Relaxed surfaces of Ge6In2As2Ba (P63/mmc)

Miller indices refer to the conventional cell with roughly a = 4.1 Å, c = 38.8 Å. A slab's termination, or an adsorbate's site, needn't be the most stable one. Unless it was free, the lattice is the bulk crystal's, which may come from another functional.

A (0001) slab (8 As, 4 Ba, 24 Ge and 8 In atoms), relaxed in r2SCAN:
44
Lattice="4.1337 0 0 0 7.1598 0 0 0 54.5289" pbc="T T F"
Ba 2.067 1.296 8.377
As 2.067 5.893 9.967
As 0 2.444 10.24
In 0 7.056 11.229
In 2.067 3.687 11.382
Ge 0 7.148 13.882
Ge 2.067 3.582 13.998
Ge 2.067 1.17 14.696
Ge 0 4.788 14.747
Ge 2.067 1.184 17.17
Ge 0 4.773 17.208
Ge 0 2.377 17.956
Ge 2.067 5.966 17.977
Ge 0 2.378 20.426
Ge 2.067 5.964 20.441
Ge 2.067 3.572 21.209
Ge 0 7.156 21.22
In 2.067 3.572 23.844
In 0 7.155 23.853
As 2.067 1.189 25.049
As 0 4.765 25.043
Ba 0 2.381 27.269
Ba 2.067 5.961 27.26
As 2.067 1.185 29.486
As 0 4.769 29.48
In 2.067 3.575 30.676
In 0 7.152 30.685
Ge 2.067 3.576 33.309
Ge 0 7.152 33.32
Ge 0 2.384 34.087
Ge 2.067 5.958 34.103
Ge 0 2.386 36.552
Ge 2.067 5.956 36.573
Ge 2.067 1.193 37.321
Ge 0 4.764 37.359
Ge 2.067 1.208 39.782
Ge 0 4.75 39.833
Ge 0 0.002 40.531
Ge 2.067 3.568 40.647
In 0 0.107 43.147
In 2.067 3.476 43.3
As 2.067 6.024 44.289
As 0 2.313 44.562
Ba 0 4.876 46.152

A (0001) slab (4 As, 2 Ba, 12 Ge and 4 In atoms), relaxed in r2SCAN with the first 15 atoms held:
22
Lattice="4.1337 0 0 -2.0669 3.5799 0 0 0 51.8966" pbc="T T F"
Ge 2.067 1.193 14.389
Ge 0 0 15.167
In 0 0 17.8
As 0 2.387 18.997
Ba 2.067 1.193 21.216
As 0 2.387 23.434
In 0 0 24.632
Ge 0 0 27.264
Ge 2.067 1.193 28.043
Ge 2.067 1.193 30.509
Ge 0 2.387 31.287
Ge 0 2.387 33.753
Ge 0 0 34.532
In 0 0 37.164
As 2.067 1.193 38.362
Ge 0 0 7.928
Ge 0 2.387 8.633
Ge 0 2.387 11.14
Ge 2.067 1.193 11.905
Ba 0 2.387 40.588
As 2.067 1.193 42.83
In 0 0 44.041

A (10-10) slab (12 As, 6 Ba, 36 Ge and 12 In atoms), relaxed in r2SCAN with the first 42 atoms held:
66
Lattice="4.1337 0 0 0 38.7289 0 0 0 31.3129" pbc="T T F"
As 2.067 7.464 12.673
As 2.067 11.901 12.673
Ge 2.067 19.753 12.673
Ge 2.067 22.22 12.673
Ge 2.067 35.874 12.673
Ge 2.067 38.34 12.673
Ge 0 3.634 13.867
In 0 6.266 13.867
In 0 13.098 13.867
Ge 0 15.731 13.867
Ge 0 22.998 13.867
In 0 25.631 13.867
In 0 32.463 13.867
Ge 0 35.095 13.867
Ge 2.067 0.389 15.06
Ge 2.067 2.855 15.06
Ba 2.067 9.682 15.06
Ge 2.067 16.509 15.06
Ge 2.067 18.976 15.06
As 2.067 26.828 15.06
As 2.067 31.265 15.06
As 0 7.464 16.253
As 0 11.901 16.253
Ge 0 19.753 16.253
Ge 0 22.22 16.253
Ba 0 29.047 16.253
Ge 0 35.874 16.253
Ge 0 38.34 16.253
Ge 2.067 3.634 17.446
In 2.067 6.266 17.446
In 2.067 13.098 17.446
Ge 2.067 15.731 17.446
Ge 2.067 22.998 17.446
In 2.067 25.631 17.446
In 2.067 32.463 17.446
Ge 2.067 35.095 17.446
Ge 0 0.389 18.64
Ge 0 2.855 18.64
Ge 0 16.509 18.64
Ge 0 18.976 18.64
As 0 26.828 18.64
As 0 31.265 18.64
Ba 2.067 9.682 7.679
As 0 7.503 8.795
As 0 11.861 8.795
In 2.067 6.478 10.094
In 2.067 12.887 10.094
Ge 2.067 3.878 10.762
Ge 2.067 15.487 10.762
Ge 0 0.248 11.422
Ba 0 9.682 11.363
Ge 0 19.116 11.422
Ge 0 2.729 11.5
Ge 0 16.636 11.5
Ge 2.067 22.093 19.813
Ge 2.067 36 19.813
Ge 2.067 19.612 19.891
Ge 2.067 38.481 19.891
Ba 2.067 29.047 19.95
Ge 0 23.242 20.551
Ge 0 34.851 20.551
In 0 25.842 21.219
In 0 32.251 21.219
As 2.067 26.868 22.518
As 2.067 31.226 22.518
Ba 0 29.047 23.634

A (1 1 -2 12) slab (24 As, 12 Ba, 72 Ge and 24 In atoms), relaxed in r2SCAN with the first 48 atoms held:
132
Lattice="7.1598 0 0 0 45.9901 0 0 0 25.5908" pbc="T T F"
As 5.967 19.248 10.729
As 1.193 42.244 10.729
As 4.773 1.105 11.381
As 2.387 24.1 11.381
Ge 3.58 5.445 11.706
Ge 2.387 9.292 11.716
Ge 1.193 13.138 11.724
Ge 3.58 28.44 11.706
Ge 4.773 32.287 11.716
Ge 5.967 36.133 11.724
In 0 17.125 11.823
In 0 40.12 11.823
Ba 1.193 21.117 11.925
Ba 5.967 44.112 11.925
In 0 2.113 12.027
In 0 25.108 12.027
Ge 5.967 6.1 12.126
Ge 4.773 9.947 12.135
Ge 3.58 13.794 12.144
Ge 1.193 29.095 12.126
Ge 2.387 32.942 12.135
Ge 3.58 36.789 12.144
As 2.387 18.134 12.469
As 4.773 41.129 12.469
As 5.967 22.985 13.122
As 1.193 45.98 13.122
Ge 0 4.33 13.447
Ge 0 27.325 13.447
Ge 5.967 8.177 13.456
Ge 4.773 12.024 13.465
Ge 1.193 31.172 13.456
Ge 2.387 35.019 13.465
In 3.58 16.011 13.564
In 3.58 39.006 13.564
Ba 4.773 20.002 13.666
Ba 2.387 42.997 13.666
In 3.58 0.999 13.767
In 3.58 23.994 13.767
Ge 2.387 4.986 13.866
Ge 1.193 8.832 13.875
Ge 0 12.679 13.885
Ge 4.773 27.981 13.866
Ge 5.967 31.827 13.875
Ge 0 35.674 13.885
As 5.967 17.019 14.21
As 1.193 40.014 14.21
As 2.387 21.87 14.862
As 4.773 44.865 14.862
As 4.542 3.562 7.678
As 2.618 26.557 7.678
Ba 5.837 0.781 8.249
Ge 2.529 10.689 8.216
Ge 0.947 15.76 8.221
Ba 1.323 23.776 8.249
Ge 4.631 33.684 8.216
Ge 6.213 38.755 8.221
Ge 6.084 8.384 8.434
Ge 1.076 31.379 8.434
In 6.717 4.304 8.81
In 0.566 18.494 8.75
As 2.323 20.49 8.797
In 0.443 27.299 8.81
In 6.593 41.489 8.75
As 4.837 43.485 8.797
Ge 3.69 8.516 8.918
Ge 3.47 31.511 8.918
Ge 4.403 11.884 9.188
Ge 3.137 15.968 9.216
Ge 2.757 34.879 9.188
Ge 4.023 38.963 9.216
As 1.146 2.262 9.555
As 6.014 25.257 9.555
Ge 7.077 6.632 9.953
Ge 6.09 10.328 10.018
Ge 4.722 14.204 9.956
In 3.614 18.456 9.998
Ge 0.083 29.627 9.953
Ge 1.07 33.323 10.018
Ge 2.438 37.199 9.956
In 3.546 41.451 9.998
In 3.574 3.289 10.119
Ba 4.762 22.335 10.079
In 3.586 26.284 10.119
Ba 2.398 45.33 10.079
Ge 2.307 7.161 10.43
Ge 1.283 11.047 10.405
Ge 7.129 14.903 10.407
Ge 4.853 30.156 10.43
Ge 5.877 34.042 10.405
Ge 0.03 37.898 10.407
Ge 3.61 3.22 15.184
Ge 2.297 7.076 15.186
Ge 1.273 10.963 15.161
Ge 3.55 26.215 15.184
Ge 4.863 30.071 15.186
Ge 5.887 33.958 15.161
In 0.006 14.835 15.472
Ba 1.182 18.784 15.512
In 7.153 37.83 15.472
Ba 5.977 41.779 15.512
Ge 6.018 3.92 15.635
Ge 4.65 7.796 15.573
Ge 3.663 11.492 15.637
In 0.034 22.663 15.593
Ge 1.142 26.915 15.635
Ge 2.51 30.791 15.573
Ge 3.497 34.487 15.637
In 7.126 45.658 15.593
As 2.434 15.862 16.036
As 4.726 38.857 16.036
Ge 0.443 2.156 16.374
Ge 6.337 6.24 16.402
Ge 6.717 25.151 16.374
Ge 0.823 29.235 16.402
Ge 7.05 9.608 16.673
Ge 0.11 32.603 16.673
In 4.023 13.82 16.781
As 5.903 20.629 16.794
In 4.146 22.625 16.841
In 3.137 36.815 16.781
As 1.257 43.624 16.794
In 3.013 45.62 16.841
Ge 4.656 9.74 17.157
Ge 2.504 32.735 17.157
Ba 4.903 17.343 17.342
Ba 2.257 40.338 17.342
Ge 2.633 2.364 17.369
Ge 1.051 7.434 17.375
Ge 4.527 25.359 17.369
Ge 6.109 30.43 17.375
As 6.198 14.562 17.913
As 0.962 37.557 17.913

A (10-11) slab (24 As, 12 Ba, 72 Ge and 24 In atoms), relaxed in r2SCAN with the first 44 atoms held:
132
Lattice="8.2674 0 0 2.0669 38.8941 0 0 0 25.9" pbc="T T F"
Ba 4.134 9.202 11.465
Ba 8.267 9.202 11.465
Ge 2.067 22.571 11.502
Ge 6.201 22.571 11.502
Ge 4.134 35.502 11.499
Ge 8.267 35.502 11.499
In 2.067 25.192 11.744
In 6.201 25.192 11.744
Ge 4.134 37.958 11.726
Ge 8.267 37.958 11.726
Ge 4.134 16 12.093
Ge 8.267 16 12.093
Ge 4.134 18.456 12.32
Ge 8.267 18.456 12.32
As 2.067 6.883 12.449
As 6.201 6.883 12.449
In 2.067 31.996 12.373
In 6.201 31.996 12.373
Ge 2.067 34.617 12.616
Ge 6.201 34.617 12.616
As 2.067 11.301 12.857
As 6.201 11.301 12.857
As 4.134 26.275 13.043
As 8.267 26.275 13.043
Ge 4.134 2.959 13.284
Ge 8.267 2.959 13.284
In 4.134 5.58 13.527
In 8.267 5.58 13.527
As 4.134 30.693 13.451
As 8.267 30.693 13.451
Ge 2.067 19.12 13.58
Ge 6.201 19.12 13.58
Ge 2.067 21.576 13.807
Ge 6.201 21.576 13.807
In 4.134 12.384 14.156
In 8.267 12.384 14.156
Ge 4.134 38.512 14.174
Ge 8.267 38.512 14.174
Ge 2.067 2.074 14.401
Ge 6.201 2.074 14.401
Ge 4.134 15.005 14.398
Ge 8.267 15.005 14.398
Ba 2.067 28.374 14.435
Ba 6.201 28.374 14.435
Ba 2.055 9.481 7.748
Ba 6.191 9.5 7.761
Ge 3.553 22.584 7.848
Ge 4.869 0.239 8.08
Ge 7.52 0.252 8.08
Ge 6.13 18.876 8.487
Ge 1.969 36.809 8.512
Ge 6.302 36.796 8.516
Ge 2.854 16.099 8.579
In 4.007 25.096 8.594
As 4.154 7.255 8.696
As 8.235 7.254 8.699
Ge 9.454 22.868 8.654
In 8.33 25.269 8.734
As 4.106 11.562 9.042
Ge 8.274 35.363 9.017
Ge 4.132 35.565 8.983
As 8.261 11.568 9.058
In 4.127 32.918 9.141
Ge 5.273 16.708 9.212
In 8.28 32.77 9.192
Ge 2.183 18.303 9.313
As 6.141 26.516 9.281
Ge 6.198 3.188 9.411
As 2.102 26.752 9.412
As 2.112 31.303 9.675
As 6.162 31.327 9.662
In 6.194 5.9 9.791
In 2.062 6.095 9.776
Ge 8.201 19.173 9.973
Ge 4.197 19.485 10.064
Ge 2.064 3.439 10.313
Ge 8.247 21.625 10.342
Ge 4.117 21.934 10.25
In 6.172 12.528 10.364
In 2.056 12.565 10.389
Ba 8.236 28.872 10.54
Ba 4.171 28.871 10.615
Ge 6.23 38.784 10.601
Ge 10.304 38.783 10.6
Ge 4.254 2.416 10.841
Ge 8.143 2.415 10.84
Ge 2.095 15.238 10.88
Ge 6.199 15.173 10.898
Ge 8.239 22.338 15.02
Ge 4.136 22.403 15.002
Ge 2.191 35.161 15.06
Ge 6.081 35.16 15.059
Ba 6.164 8.705 15.285
Ge 2.097 37.688 15.3
Ge 6.172 37.686 15.299
Ba 2.099 8.704 15.36
In 4.162 25.048 15.536
In 8.278 25.011 15.511
Ge 6.218 15.642 15.65
Ge 2.087 15.951 15.558
Ge 8.27 34.137 15.587
Ge 6.138 18.091 15.836
Ge 2.133 18.403 15.927
In 8.272 31.481 16.124
In 4.14 31.676 16.109
As 4.172 6.249 16.238
As 8.222 6.273 16.225
As 8.232 10.824 16.488
Ge 4.136 34.388 16.489
As 4.193 11.06 16.619
Ge 8.152 19.273 16.587
In 2.054 4.806 16.708
Ge 5.061 20.868 16.688
In 6.207 4.658 16.759
As 2.073 26.008 16.842
Ge 6.203 2.011 16.917
Ge 2.061 2.213 16.883
As 6.228 26.014 16.858
In 2.004 12.307 17.166
Ge 0.88 14.708 17.246
As 2.099 30.322 17.201
As 6.181 30.322 17.204
In 6.328 12.48 17.306
Ge 7.48 21.477 17.321
Ge 0.098 0.767 17.388
Ge 4.033 0.78 17.385
Ge 4.204 18.7 17.413
Ge 2.815 37.324 17.82
Ge 5.465 37.337 17.82
Ge 6.782 14.992 18.052
Ba 4.143 28.076 18.139
Ba 8.28 28.095 18.152
